Crystal record: Li2CdSTe (P3m1)

This crystal was derived from Na2CdSTe (P3m1; itself a constructed crystal) by replacing Na by Li.

Method
Structure relaxed by PBEsol in the program VASP. Also run on that structure: the hybrid HSE06 (VASP). Relaxed separately: the machine-learned potential PET-OMat-S and r2SCAN (VASP).

Computing times, on virtual CPUs of a shared Intel Xeon server
Method | k-points | One run
PBEsol (VASP) | 10×10×6 | 88 s on 1 CPU
r2SCAN (VASP) | 10×10×6 | 3.1 min on 1 CPU
HSE06 (VASP) | 6×6×3 | 2 min on 12 CPUs
RPA@r2SCAN (VASP) | n/a | 32 min on 16 CPUs
PET-OMat-S | n/a | under 1 s on 1 CPU
One run is the wall time to compute the 5-atom cell from scratch, at fixed geometry with those k-points, plus any analysis of its bands, orbitals and charges, which differs between methods. The RPA's time for a cell covers about twenty starts of its program, on the primitive cell and several k-meshes, which count as one run.

Spin-orbit coupling is left out of the properties listed below, though the crystal holds Te. The formation energy's elemental references include the S8 molecule.

Structure
{"space_group": "P3m1 (No. 156)", "abc_angstrom": [4.269, 4.269, 6.869], "angles": [90, 90, 120], "sites": [["Li", "1b", 0.3333, 0.6667, 0.0182], ["Li", "1c", 0.6667, 0.3333, 0.2585], ["S", "1a", 0, 0, 0.0891], ["Cd", "1a", 0, 0, 0.7247], ["Te", "1b", 0.3333, 0.6667, 0.5364]]}

Cd has 1 S at 2.50 and 3 Te at 2.78 Å.

Properties
Property | Method and value
Band gap (eV) | PBEsol gives 1.56, HSE06 gives 2.49, r2SCAN gives 2.13
Formation energy (eV/atom) | PBEsol gives −0.874, PET-OMat-S gives −0.884, r2SCAN gives −1.032
Volume per atom (Å³) | PBEsol gives 21.68, PET-OMat-S gives 22.79, r2SCAN gives 22.48
Bulk modulus (GPa) | PBEsol gives 34, PET-OMat-S gives 30
Harmonic-mean electron mass (m_e) | r2SCAN gives 0.200
Harmonic-mean hole mass (m_e) | r2SCAN gives 0.38

In PBEsol the gap is direct; the valence edge is mainly Te p; the conduction edge is mainly Te s and Cd s.

Stability
At 0 K, PBEsol finds no imaginary vibration at the zone centre, though PET-OMat-S finds it unstable, with imaginary vibration in a supercell of 20 atoms (down to 30i cm⁻¹). The RPA's numerical error is about 5 meV per atom in a crystal with a clear gap and 15 in one without, or at times three times that, so it doesn't resolve smaller differences. In RPA@r2SCAN (VASP), at the PBEsol geometry and so with some strain energy, this crystal's formation energy from the elements is −1.054 eV/atom.